Relaxed structures from a DFT study of these cases:
- Si vacancy in PdSi (Pnma)
- interstitial Si in PdSi (Pnma)
- Pd vacancy in PdSi (Pnma)
- interstitial Pd in PdSi (Pnma)
- Si on Pd's site in PdSi (Pnma)
- Pd on Si's site in PdSi (Pnma)

They can include metastable forms and reference structures, such as a clean host or a free molecule. Learned potentials proposed many of the starting structures, and made any amorphous part.

A periodic cell (96 Pd and 97 Si atoms), relaxed in r2SCAN:
193
Lattice="-11.1662 10.3421 0 11.1662 10.3421 0 0 10.3421 -12.2719" pbc="T T T"
Si 1.816 12.927 -11.83
Si -3.772 16.361 -11.828
Si 1.805 16.378 -11.827
Si -9.312 19.822 -11.801
Si -3.762 19.822 -11.816
Si 1.807 19.822 -11.828
Si 7.392 19.822 -11.831
Si 7.379 23.247 -11.837
Si -3.772 23.284 -11.828
Si 1.805 23.267 -11.827
Si -3.787 26.74 -11.837
Si 1.816 26.717 -11.83
Pd 0.023 11.206 -11.085
Pd -5.572 14.65 -11.11
Pd 0.024 14.639 -11.114
Pd 5.594 14.653 -11.11
Pd -5.554 18.099 -11.091
Pd 0.01 18.106 -11.09
Pd 5.594 18.109 -11.108
Pd -5.554 21.545 -11.091
Pd 0.01 21.538 -11.09
Pd 5.594 21.535 -11.108
Pd 0.024 25.005 -11.114
Pd 0.023 28.439 -11.085
Pd -2.78 14.597 -10.411
Pd 2.814 14.655 -10.382
Pd -8.345 18.087 -10.368
Pd -2.775 18.078 -10.369
Pd 2.801 18.098 -10.377
Pd 8.389 18.105 -10.373
Pd 2.801 21.546 -10.377
Pd 8.389 21.54 -10.373
Pd -8.345 21.558 -10.368
Pd -2.775 21.567 -10.369
Pd -2.78 25.048 -10.411
Pd 2.814 24.99 -10.382
Si -0.98 16.347 -9.676
Si 4.594 16.386 -9.654
Si -6.565 19.822 -9.657
Si -0.98 23.297 -9.676
Si 4.594 23.259 -9.654
Si -0.978 9.48 -9.644
Si -0.976 12.917 -9.647
Si 4.609 12.932 -9.649
Si -6.558 16.37 -9.649
Si -1.003 19.822 -9.638
Si 4.6 19.822 -9.649
Si -0.976 26.728 -9.647
Si 0.991 11.201 -8.76
Si -4.637 14.606 -8.79
Si 0.988 14.618 -8.79
Si 6.529 14.696 -8.79
Si -10.175 18.102 -8.76
Si 0.976 18.076 -8.761
Si 6.557 18.107 -8.768
Si 6.557 21.538 -8.768
Si 0.976 21.568 -8.761
Si 0.988 25.026 -8.79
Si -4.582 18.101 -8.75
Si -4.582 21.543 -8.75
Pd -2.853 16.227 -8.121
Pd -2.853 23.418 -8.121
Pd -2.806 9.48 -8.03
Pd 2.782 9.48 -8.03
Pd -2.814 12.899 -8.039
Pd 2.775 12.94 -8.039
Pd -8.391 16.363 -8.039
Pd 2.775 16.377 -8.03
Pd 8.352 16.404 -8.039
Pd -2.798 19.822 -7.995
Pd 2.787 19.822 -8.045
Pd 2.775 23.268 -8.03
Pd -0.014 9.48 -7.308
Pd -5.607 12.915 -7.305
Pd -0.016 12.915 -7.308
Pd 5.555 12.945 -7.323
Pd 0.002 16.312 -7.322
Pd -5.611 16.357 -7.323
Pd 5.559 16.388 -7.305
Pd -5.617 19.822 -7.324
Pd 0.036 19.822 -7.309
Pd 5.57 19.822 -7.308
Pd 0.002 23.333 -7.322
Pd -0.016 26.73 -7.308
Si -1.819 17.774 -6.688
Si -1.819 21.871 -6.688
Si -1.806 7.766 -6.575
Si -1.806 11.194 -6.575
Si 3.75 11.223 -6.583
Si -7.396 14.646 -6.575
Si -1.817 14.582 -6.562
Si 3.77 14.657 -6.575
Si 9.349 14.72 -6.562
Si -7.417 18.08 -6.583
Si 3.778 18.097 -6.579
Si 3.778 21.547 -6.579
Si -3.774 9.48 -5.697
Si 1.808 9.48 -5.693
Si -3.778 12.91 -5.694
Si 1.817 12.926 -5.695
Si 7.387 12.975 -5.718
Si -3.779 16.328 -5.718
Si -9.349 16.377 -5.695
Si 1.82 16.368 -5.69
Si 7.389 16.393 -5.694
Si 1.885 19.822 -5.709
Si 1.82 23.277 -5.69
Si -1.716 19.822 -5.561
Si -4.053 19.822 -5.546
Pd 0.021 4.348 -4.956
Pd 0.018 7.759 -4.962
Pd -5.559 11.202 -4.961
Pd 0.018 11.202 -4.962
Pd 5.574 11.266 -4.961
Pd -5.568 14.646 -4.963
Pd 0.021 14.613 -4.956
Pd 5.599 14.657 -4.963
Pd -5.592 18.037 -4.961
Pd 0.012 18.051 -4.955
Pd 5.607 18.101 -4.961
Pd 0.012 21.593 -4.955
Pd -2.774 7.77 -4.236
Pd 2.809 7.761 -4.24
Pd -2.774 11.191 -4.236
Pd 2.809 11.199 -4.24
Pd 8.367 11.316 -4.195
Pd -8.359 14.647 -4.234
Pd -2.775 14.626 -4.233
Pd 2.807 14.655 -4.234
Pd 8.391 14.676 -4.233
Pd -2.799 17.987 -4.195
Pd 2.819 18.098 -4.238
Pd 2.819 21.547 -4.238
Si -0.984 6.052 -3.5
Si -6.555 9.48 -3.504
Si -0.978 9.48 -3.501
Si 4.597 9.48 -3.516
Si -6.559 12.925 -3.506
Si -0.984 12.909 -3.5
Si 4.584 12.959 -3.487
Si 10.187 12.978 -3.483
Si -6.582 16.344 -3.487
Si -0.979 16.324 -3.483
Si 4.607 16.378 -3.506
Si -0.847 19.822 -3.304
Si 0.98 4.315 -2.618
Si -4.599 7.76 -2.623
Si 0.981 7.764 -2.624
Si -4.599 11.201 -2.623
Si 0.981 11.197 -2.624
Si 6.545 11.223 -2.615
Si -4.607 14.641 -2.618
Si 0.98 14.646 -2.618
Si 6.559 14.661 -2.618
Si -4.621 18.08 -2.615
Si 1.002 18.09 -2.609
Si 1.002 21.555 -2.609
Pd -2.808 6.043 -1.892
Pd 2.76 6.033 -1.892
Pd -8.377 9.48 -1.889
Pd -2.809 9.48 -1.887
Pd 2.771 9.48 -1.894
Pd 8.372 9.48 -1.884
Pd -8.39 12.923 -1.894
Pd -2.808 12.918 -1.892
Pd 2.76 12.928 -1.892
Pd 8.354 12.956 -1.874
Pd -2.812 16.346 -1.874
Pd 2.776 16.38 -1.894
Pd -0.016 2.581 -1.166
Pd -0.019 6.042 -1.166
Pd -5.594 9.48 -1.165
Pd -0.021 9.48 -1.164
Pd 5.567 9.48 -1.19
Pd -5.601 12.916 -1.168
Pd -0.019 12.919 -1.166
Pd 5.552 12.929 -1.167
Pd -5.614 16.373 -1.167
Pd -0.016 16.38 -1.166
Pd 5.566 16.387 -1.168
Pd 0.018 19.822 -1.082
Si -1.805 4.319 -0.444
Si 3.768 4.307 -0.447
Si -7.382 7.757 -0.433
Si -1.813 7.759 -0.435
Si 3.762 7.758 -0.441
Si -7.382 11.203 -0.433
Si -1.813 11.202 -0.435
Si 3.762 11.202 -0.441
Si 9.351 11.213 -0.425
Si -1.805 14.642 -0.444
Si 3.768 14.653 -0.447
Si -1.815 18.09 -0.425

A periodic cell (96 Pd and 97 Si atoms), relaxed in r2SCAN:
193
Lattice="-11.1662 10.3421 0 11.1662 10.3421 0 0 10.3421 -12.2719" pbc="T T T"
Si 1.847 12.727 -11.902
Si 1.847 16.576 -11.902
Si -9.376 19.753 -11.868
Si -3.745 19.79 -11.851
Si 1.79 19.892 -11.868
Si 7.421 19.855 -11.851
Si -3.765 16.363 -11.834
Si -3.792 23.264 -11.825
Si 1.801 23.278 -11.834
Si 7.401 23.282 -11.834
Si -3.792 26.723 -11.825
Si 1.801 26.708 -11.834
Pd 5.641 18.203 -11.174
Pd -5.526 21.442 -11.174
Pd -5.473 24.993 -11.159
Pd 0.015 11.196 -11.103
Pd -5.568 14.651 -11.101
Pd -5.561 18.066 -11.113
Pd 0.015 18.106 -11.103
Pd 0.009 21.56 -11.107
Pd 5.605 21.578 -11.113
Pd 0.008 24.993 -11.108
Pd 0.009 28.427 -11.107
Pd 0.032 14.651 -11.036
Si 2.561 14.651 -10.814
Pd -2.757 14.651 -10.375
Pd -8.36 18.082 -10.376
Pd -2.763 18.088 -10.378
Pd 8.398 18.109 -10.384
Pd 2.806 18.25 -10.371
Pd -8.36 21.395 -10.371
Pd -2.769 21.535 -10.384
Pd 2.806 21.563 -10.376
Pd 8.403 21.556 -10.378
Pd -2.766 24.993 -10.376
Pd 2.81 24.993 -10.38
Si -0.971 12.921 -9.65
Si -0.971 16.381 -9.65
Si -0.983 9.472 -9.643
Si 4.601 12.487 -9.572
Si -6.562 16.363 -9.644
Si 4.601 16.816 -9.572
Si -6.547 19.745 -9.629
Si -0.983 19.831 -9.643
Si 4.62 19.9 -9.629
Si -0.987 23.276 -9.646
Si 4.604 23.282 -9.644
Si -0.987 26.711 -9.646
Pd 4.06 14.651 -8.988
Si 0.932 11.16 -8.765
Si -4.591 14.651 -8.766
Si 6.613 14.651 -8.752
Si -10.193 18.08 -8.765
Si -4.584 18.071 -8.77
Si 0.932 18.143 -8.765
Si 0.973 21.564 -8.765
Si 6.583 21.573 -8.77
Si 0.975 24.993 -8.769
Si 1.17 14.651 -8.715
Si 6.588 18.127 -8.744
Si -4.578 21.518 -8.744
Pd 2.775 9.422 -8.003
Pd -2.812 9.483 -8.026
Pd -2.794 12.938 -8.039
Pd -8.391 16.365 -8.031
Pd -2.794 16.364 -8.039
Pd 8.343 16.382 -8.04
Pd -2.812 19.82 -8.026
Pd 2.775 19.881 -8.003
Pd -2.823 23.263 -8.04
Pd 2.775 23.28 -8.031
Pd 2.68 12.633 -7.911
Pd 2.68 16.67 -7.911
Pd -0.032 9.45 -7.302
Pd -5.597 12.933 -7.309
Pd 5.575 12.913 -7.27
Pd -0.037 12.956 -7.321
Pd -0.037 16.346 -7.321
Pd -5.597 16.369 -7.309
Pd 5.575 16.389 -7.27
Pd -5.586 19.775 -7.298
Pd -0.032 19.853 -7.302
Pd 5.58 19.87 -7.298
Pd -0.026 23.277 -7.308
Pd -0.026 26.71 -7.308
Si -1.819 7.747 -6.572
Si -1.797 11.211 -6.586
Si -7.39 14.651 -6.579
Si -1.813 14.651 -6.571
Si 9.353 14.651 -6.58
Si -7.391 18.071 -6.564
Si -1.797 18.092 -6.586
Si -1.819 21.556 -6.572
Si 3.775 21.574 -6.564
Si 3.785 11.082 -6.487
Si 3.701 14.651 -6.533
Si 3.785 18.22 -6.487
Si -3.763 9.487 -5.687
Si 1.794 9.465 -5.671
Si -3.766 12.932 -5.699
Si 7.4 12.932 -5.694
Si -9.359 16.371 -5.7
Si -3.766 16.371 -5.699
Si 7.4 16.371 -5.694
Si -3.763 19.816 -5.687
Si 1.794 19.838 -5.671
Si 1.807 23.274 -5.7
Si 1.788 12.9 -5.65
Si 1.788 16.403 -5.65
Pd 0.017 4.309 -4.961
Pd 0.015 7.739 -4.966
Pd -5.556 11.219 -4.959
Pd 0.014 11.205 -4.962
Pd -5.564 14.651 -4.964
Pd 0.015 14.651 -4.961
Pd 5.581 14.651 -4.964
Pd -5.556 18.084 -4.959
Pd 0.014 18.098 -4.962
Pd 0.015 21.564 -4.966
Pd 5.609 11.191 -4.947
Pd 5.609 18.112 -4.947
Pd -2.771 7.749 -4.242
Pd 2.809 7.749 -4.244
Pd -2.767 11.211 -4.244
Pd 2.804 11.191 -4.196
Pd -8.36 14.651 -4.25
Pd -2.776 14.651 -4.238
Pd 2.793 14.651 -4.225
Pd 8.392 14.651 -4.243
Pd -2.767 18.092 -4.244
Pd 2.804 18.112 -4.196
Pd -2.771 21.554 -4.242
Pd 2.809 21.554 -4.244
Si -0.98 6.025 -3.507
Si -6.565 9.488 -3.512
Si -0.985 9.476 -3.521
Si 4.602 9.472 -3.512
Si -6.551 12.93 -3.516
Si -0.989 12.93 -3.509
Si 4.601 12.926 -3.508
Si 10.186 12.935 -3.507
Si -6.551 16.373 -3.516
Si -0.989 16.373 -3.509
Si 4.601 16.377 -3.508
Si -0.985 19.827 -3.521
Si 0.988 4.309 -2.623
Si -4.591 7.734 -2.626
Si 0.975 7.762 -2.639
Si -4.589 11.182 -2.637
Si 0.965 11.208 -2.619
Si 6.575 11.227 -2.626
Si -4.608 14.651 -2.621
Si 0.966 14.651 -2.626
Si 6.567 14.651 -2.635
Si -4.589 18.121 -2.637
Si 0.965 18.095 -2.619
Si 0.975 21.541 -2.639
Pd -2.798 6.023 -1.893
Pd 2.776 6.045 -1.936
Pd -8.398 9.471 -1.901
Pd -2.807 9.475 -1.907
Pd 2.768 9.489 -1.901
Pd 8.359 9.485 -1.907
Pd -8.39 12.916 -1.936
Pd -2.818 12.932 -1.892
Pd 2.773 12.936 -1.892
Pd 8.368 12.938 -1.893
Pd -2.818 16.37 -1.892
Pd 2.773 16.367 -1.892
Pd -0.01 2.592 -1.171
Pd -0.01 6.026 -1.171
Pd -5.594 9.441 -1.197
Pd -0.033 9.484 -1.183
Pd 5.572 9.519 -1.197
Pd -5.606 12.883 -1.183
Pd -0.025 12.934 -1.176
Pd 5.569 12.943 -1.178
Pd -5.606 16.42 -1.183
Pd -0.025 16.368 -1.176
Pd 5.569 16.36 -1.178
Pd -0.033 19.819 -1.183
Si 3.893 4.309 -0.586
Si -7.393 7.742 -0.452
Si 3.771 7.786 -0.461
Si -7.395 11.174 -0.461
Si 3.773 11.218 -0.452
Si -1.79 4.309 -0.425
Si -1.812 7.75 -0.447
Si -1.821 11.209 -0.448
Si 9.355 11.211 -0.447
Si -1.817 14.651 -0.445
Si 3.767 14.651 -0.442
Si -1.821 18.094 -0.448

A periodic cell (97 Pd and 96 Si atoms), relaxed in r2SCAN:
193
Lattice="-11.1662 10.3421 0 11.1662 10.3421 0 0 10.3421 -12.2719" pbc="T T T"
Si 1.817 12.917 -11.831
Si -3.776 16.367 -11.832
Si 1.808 16.37 -11.827
Si -9.342 19.822 -11.823
Si -3.765 19.822 -11.826
Si 1.809 19.822 -11.824
Si 7.39 19.822 -11.831
Si -3.776 23.278 -11.832
Si 1.808 23.275 -11.827
Si 7.379 23.267 -11.817
Si -3.787 26.72 -11.817
Si 1.817 26.728 -11.831
Pd 0.014 11.2 -11.097
Pd 0.026 14.637 -11.106
Pd 5.597 14.64 -11.104
Pd -5.57 14.662 -11.104
Pd -5.56 18.108 -11.091
Pd 0.019 18.104 -11.108
Pd 5.599 18.1 -11.108
Pd -5.56 21.537 -11.091
Pd 0.019 21.541 -11.108
Pd 5.599 21.544 -11.108
Pd 0.026 25.008 -11.106
Pd 0.014 28.445 -11.097
Pd -2.777 14.627 -10.389
Pd 2.818 14.642 -10.384
Pd -8.354 18.103 -10.373
Pd -2.772 18.077 -10.39
Pd 2.814 18.093 -10.382
Pd 8.39 18.106 -10.375
Pd -8.354 21.541 -10.373
Pd 8.39 21.539 -10.375
Pd -2.772 21.567 -10.39
Pd 2.814 21.552 -10.382
Pd -2.777 25.018 -10.389
Pd 2.818 25.003 -10.384
Si -0.981 12.918 -9.651
Si -0.975 16.36 -9.674
Si 4.605 16.375 -9.656
Si -1.001 19.822 -9.657
Si 4.611 19.822 -9.656
Si -0.975 23.285 -9.674
Si 4.605 23.27 -9.656
Si -0.981 26.727 -9.651
Si -0.98 9.48 -9.646
Si 4.608 12.917 -9.646
Si -6.558 16.386 -9.646
Si -6.568 19.822 -9.645
Si 0.983 11.2 -8.762
Si -4.623 14.629 -8.778
Si 0.999 14.61 -8.79
Si 6.543 14.673 -8.778
Si -10.183 18.103 -8.762
Si 0.996 18.055 -8.786
Si 6.562 18.106 -8.77
Si 6.562 21.538 -8.77
Si 0.996 21.59 -8.786
Si 0.999 25.034 -8.79
Si -4.582 18.116 -8.749
Si -4.582 21.529 -8.749
Pd -2.84 16.295 -8.096
Pd -2.831 19.822 -8.106
Pd -2.84 23.35 -8.096
Pd -2.803 9.48 -8.029
Pd 2.776 9.48 -8.026
Pd -2.809 12.903 -8.037
Pd 2.774 12.923 -8.04
Pd -8.392 16.379 -8.04
Pd 2.789 16.37 -8.041
Pd 8.357 16.399 -8.037
Pd 2.822 19.822 -8.038
Pd 2.789 23.275 -8.041
Pd 0.118 19.822 -7.435
Pd -0.019 9.48 -7.306
Pd -5.599 12.918 -7.313
Pd -0.019 12.925 -7.308
Pd 5.553 12.937 -7.319
Pd 0.016 16.304 -7.336
Pd -5.614 16.366 -7.319
Pd 5.567 16.385 -7.313
Pd -5.622 19.822 -7.297
Pd 5.577 19.822 -7.308
Pd 0.016 23.341 -7.336
Pd -0.019 26.72 -7.308
Si -1.748 17.827 -6.665
Si -1.748 21.818 -6.665
Si -1.807 7.762 -6.575
Si -1.807 11.198 -6.575
Si 3.746 11.215 -6.576
Si -1.816 14.608 -6.576
Si 3.772 14.648 -6.579
Si -7.395 14.654 -6.579
Si 9.35 14.695 -6.576
Si -7.421 18.088 -6.576
Si 3.785 18.096 -6.583
Si 3.785 21.549 -6.583
Si -3.773 9.48 -5.692
Si 1.801 9.48 -5.687
Si -3.779 12.921 -5.695
Si 1.808 12.93 -5.693
Si 7.383 12.961 -5.727
Si -3.783 16.342 -5.727
Si -9.358 16.373 -5.693
Si 1.849 16.363 -5.704
Si 7.388 16.382 -5.695
Si 1.824 19.822 -5.701
Si 1.849 23.282 -5.704
Pd -1.782 19.822 -5.57
Si -4.072 19.822 -5.484
Pd 0.015 4.324 -4.953
Pd 0.014 7.752 -4.961
Pd -5.557 11.204 -4.967
Pd 0.014 11.208 -4.961
Pd 5.551 11.266 -4.95
Pd -5.569 14.639 -4.968
Pd 0.015 14.636 -4.953
Pd 5.597 14.664 -4.968
Pd -5.615 18.036 -4.95
Pd 5.609 18.099 -4.967
Pd 0.104 17.949 -4.947
Pd 0.104 21.695 -4.947
Pd -2.769 7.758 -4.241
Pd 2.804 7.756 -4.233
Pd -2.769 11.203 -4.241
Pd 2.804 11.205 -4.233
Pd -8.362 14.648 -4.235
Pd -2.781 14.644 -4.24
Pd 2.804 14.654 -4.235
Pd 8.385 14.659 -4.24
Pd 2.835 18.114 -4.241
Pd 2.835 21.531 -4.241
Pd 8.302 11.424 -4.125
Pd -2.865 17.879 -4.125
Si -0.983 6.035 -3.504
Si -6.556 9.48 -3.507
Si -0.978 9.48 -3.508
Si 4.585 9.48 -3.509
Si -6.565 12.92 -3.508
Si -0.983 12.926 -3.504
Si 4.58 12.971 -3.482
Si 10.18 12.96 -3.467
Si -6.586 16.331 -3.482
Si -0.986 16.343 -3.467
Si 4.601 16.382 -3.508
Si -0.914 19.822 -3.409
Si 0.979 4.308 -2.614
Si -4.595 7.762 -2.628
Si 0.981 7.76 -2.623
Si -4.595 11.199 -2.628
Si 0.981 11.201 -2.623
Si 6.53 11.228 -2.587
Si -4.619 14.632 -2.622
Si 0.979 14.653 -2.614
Si 6.547 14.671 -2.622
Si -4.636 18.075 -2.587
Si 0.991 18.092 -2.622
Si 0.991 21.552 -2.622
Pd -2.81 6.035 -1.895
Pd 2.759 6.025 -1.889
Pd -8.387 9.48 -1.89
Pd -2.806 9.48 -1.895
Pd 2.766 9.48 -1.889
Pd 8.367 9.48 -1.884
Pd -8.392 12.913 -1.896
Pd -2.81 12.926 -1.895
Pd 2.759 12.936 -1.889
Pd 2.774 16.389 -1.896
Pd 8.346 12.996 -1.838
Pd -2.82 16.306 -1.838
Pd -0.015 2.579 -1.158
Pd -0.018 6.039 -1.168
Pd -5.592 9.48 -1.17
Pd -0.021 9.48 -1.172
Pd 5.559 9.48 -1.178
Pd -5.604 12.906 -1.169
Pd -0.018 12.921 -1.168
Pd 5.545 12.944 -1.156
Pd -5.621 16.359 -1.156
Pd -0.015 16.382 -1.158
Pd 5.562 16.396 -1.169
Pd -0.003 19.822 -1.141
Si -1.8 4.334 -0.427
Si 3.767 4.294 -0.444
Si -7.389 7.766 -0.435
Si -1.811 7.755 -0.444
Si 3.765 7.752 -0.443
Si -7.389 11.195 -0.435
Si -1.811 11.205 -0.444
Si 3.765 11.209 -0.443
Si 9.345 11.214 -0.441
Si -1.8 14.627 -0.427
Si 3.767 14.667 -0.444
Si -1.822 18.089 -0.441

A periodic cell (96 Pd and 95 Si atoms), relaxed in r2SCAN:
191
Lattice="-11.1662 10.3421 0 11.1662 10.3421 0 0 10.3421 -12.2719" pbc="T T T"
Si 7.378 19.798 -11.874
Si -3.788 26.742 -11.874
Si 1.809 12.933 -11.832
Si -3.777 16.371 -11.829
Si 1.808 16.382 -11.838
Si -9.356 19.821 -11.833
Si -3.777 19.826 -11.829
Si 1.808 19.815 -11.838
Si -3.772 23.287 -11.831
Si 1.809 23.265 -11.832
Si 7.394 23.253 -11.831
Si 1.811 26.718 -11.833
Pd 0.015 11.203 -11.101
Pd -5.565 14.638 -11.105
Pd 0.012 14.65 -11.098
Pd 5.604 14.642 -11.07
Pd -5.566 18.099 -11.103
Pd 0.01 18.099 -11.098
Pd 5.606 18.099 -11.091
Pd 0.012 21.548 -11.098
Pd -5.565 21.559 -11.105
Pd 5.604 21.556 -11.07
Pd 0.015 24.994 -11.101
Pd -0.004 28.441 -11.116
Pd -2.777 14.65 -10.379
Pd 2.804 14.661 -10.382
Pd -8.36 18.099 -10.383
Pd -2.781 18.099 -10.375
Pd 2.806 18.099 -10.382
Pd 8.392 18.099 -10.381
Pd -8.359 21.547 -10.381
Pd -2.777 21.547 -10.379
Pd 2.804 21.536 -10.382
Pd 8.389 21.526 -10.38
Pd -2.777 25.014 -10.38
Pd 2.807 24.992 -10.381
Si -0.988 9.474 -9.652
Si -6.567 16.369 -9.655
Si -6.567 19.828 -9.655
Si -0.988 26.724 -9.652
Si -0.989 12.923 -9.648
Si 4.596 12.925 -9.639
Si -0.989 16.375 -9.641
Si 4.602 16.376 -9.642
Si -0.989 19.822 -9.641
Si 4.602 19.822 -9.642
Si -0.989 23.274 -9.648
Si 4.596 23.272 -9.639
Si 0.981 11.207 -8.763
Si -4.597 14.644 -8.765
Si 0.982 14.654 -8.762
Si 6.57 14.652 -8.754
Si -10.193 18.099 -8.776
Si -4.606 18.099 -8.755
Si 0.98 18.099 -8.762
Si 6.571 18.099 -8.762
Si 0.982 21.543 -8.762
Si 6.57 21.546 -8.754
Si -4.597 21.554 -8.765
Si 0.981 24.991 -8.763
Pd -2.808 9.482 -8.025
Pd 2.77 9.477 -8.038
Pd -2.807 12.931 -8.027
Pd 2.771 12.928 -8.029
Pd -8.396 16.379 -8.038
Pd -2.81 16.386 -8.016
Pd 2.778 16.378 -8.03
Pd 8.358 16.374 -8.025
Pd -2.81 19.811 -8.016
Pd 2.778 19.819 -8.03
Pd -2.807 23.267 -8.027
Pd 2.771 23.27 -8.029
Pd -0.017 9.481 -7.313
Pd -5.602 12.927 -7.309
Pd -0.017 12.933 -7.307
Pd 5.565 12.929 -7.309
Pd -5.603 16.357 -7.326
Pd -0.019 16.375 -7.307
Pd 5.57 16.373 -7.303
Pd -5.603 19.84 -7.326
Pd -0.019 19.822 -7.307
Pd 5.57 19.824 -7.303
Pd -0.017 23.265 -7.307
Pd -0.017 26.716 -7.313
Si -1.811 7.757 -6.576
Si -1.808 11.209 -6.576
Si 3.767 11.198 -6.577
Si 3.776 14.65 -6.577
Si 9.358 14.646 -6.576
Si -7.4 14.657 -6.577
Si -1.818 14.663 -6.571
Si -7.386 18.099 -6.587
Si 3.782 18.099 -6.577
Si -1.818 21.534 -6.571
Si 3.776 21.548 -6.577
Si -1.813 18.099 -6.548
Si -3.774 9.487 -5.686
Si 1.81 9.475 -5.695
Si -3.775 12.95 -5.686
Si 1.808 12.918 -5.686
Si 7.391 12.906 -5.686
Si -9.357 16.38 -5.695
Si -3.816 16.42 -5.657
Si 1.815 16.372 -5.692
Si 7.392 16.369 -5.686
Si -3.816 19.778 -5.657
Si 1.815 19.826 -5.692
Si 1.808 23.28 -5.686
Pd 0.015 4.306 -4.962
Pd 0.014 7.757 -4.968
Pd -5.566 11.221 -4.958
Pd 0.015 11.207 -4.962
Pd 5.59 11.209 -4.968
Pd -5.577 14.647 -4.968
Pd 5.6 14.634 -4.958
Pd 0.014 14.663 -4.959
Pd -5.605 18.099 -4.991
Pd 0.049 18.099 -4.972
Pd 5.602 18.099 -4.958
Pd 0.014 21.534 -4.959
Pd -2.769 18.099 -4.263
Pd -2.776 7.757 -4.237
Pd 2.809 7.757 -4.249
Pd -2.776 11.217 -4.24
Pd 2.819 11.182 -4.242
Pd 2.809 14.641 -4.241
Pd 8.39 14.638 -4.24
Pd -8.347 14.674 -4.242
Pd -2.787 14.688 -4.247
Pd 2.822 18.099 -4.24
Pd -2.787 21.509 -4.247
Pd 2.809 21.556 -4.241
Si -0.985 6.032 -3.511
Si 4.678 9.419 -3.474
Si -6.559 9.491 -3.512
Si -0.985 9.481 -3.511
Si -0.987 12.939 -3.514
Si 4.609 12.905 -3.503
Si 10.179 12.916 -3.514
Si -6.557 12.95 -3.503
Si -6.488 16.436 -3.474
Si -1.006 16.404 -3.507
Si 4.607 16.364 -3.512
Si -1.006 19.793 -3.507
Si 0.992 4.316 -2.63
Si -4.601 7.757 -2.622
Si 0.985 7.757 -2.631
Si 6.557 11.106 -2.619
Si -4.599 11.227 -2.62
Si 0.992 11.198 -2.63
Si 6.567 14.628 -2.62
Si -4.609 14.749 -2.619
Si 0.979 14.657 -2.628
Si 0.997 18.099 -2.629
Si 0.979 21.54 -2.628
Pd -2.809 6.029 -1.893
Pd 2.773 6.041 -1.905
Pd -8.382 9.489 -1.896
Pd -2.809 9.485 -1.893
Pd 2.773 9.472 -1.905
Pd 8.367 9.523 -1.877
Pd -8.388 12.944 -1.896
Pd 2.779 12.911 -1.896
Pd 8.356 12.902 -1.897
Pd -2.81 12.953 -1.897
Pd -2.799 16.332 -1.877
Pd 2.784 16.366 -1.896
Pd -0.015 2.588 -1.178
Pd -0.02 6.03 -1.175
Pd -5.597 9.488 -1.176
Pd -0.02 9.483 -1.175
Pd -0.015 12.925 -1.178
Pd 5.571 12.893 -1.178
Pd -5.596 12.962 -1.178
Pd 0.001 16.38 -1.177
Pd 5.569 16.367 -1.176
Pd 0.001 19.817 -1.177
Pd 5.509 9.481 -1.14
Pd -5.657 16.374 -1.14
Si 3.801 7.757 -0.456
Si -1.85 18.099 -0.501
Si -1.813 4.295 -0.449
Si 3.796 4.33 -0.447
Si -7.389 7.757 -0.446
Si -1.812 7.757 -0.443
Si -7.386 11.22 -0.448
Si -1.813 11.218 -0.449
Si 3.796 11.184 -0.447
Si 9.362 11.194 -0.441
Si 3.78 14.635 -0.448
Si -1.804 14.661 -0.441
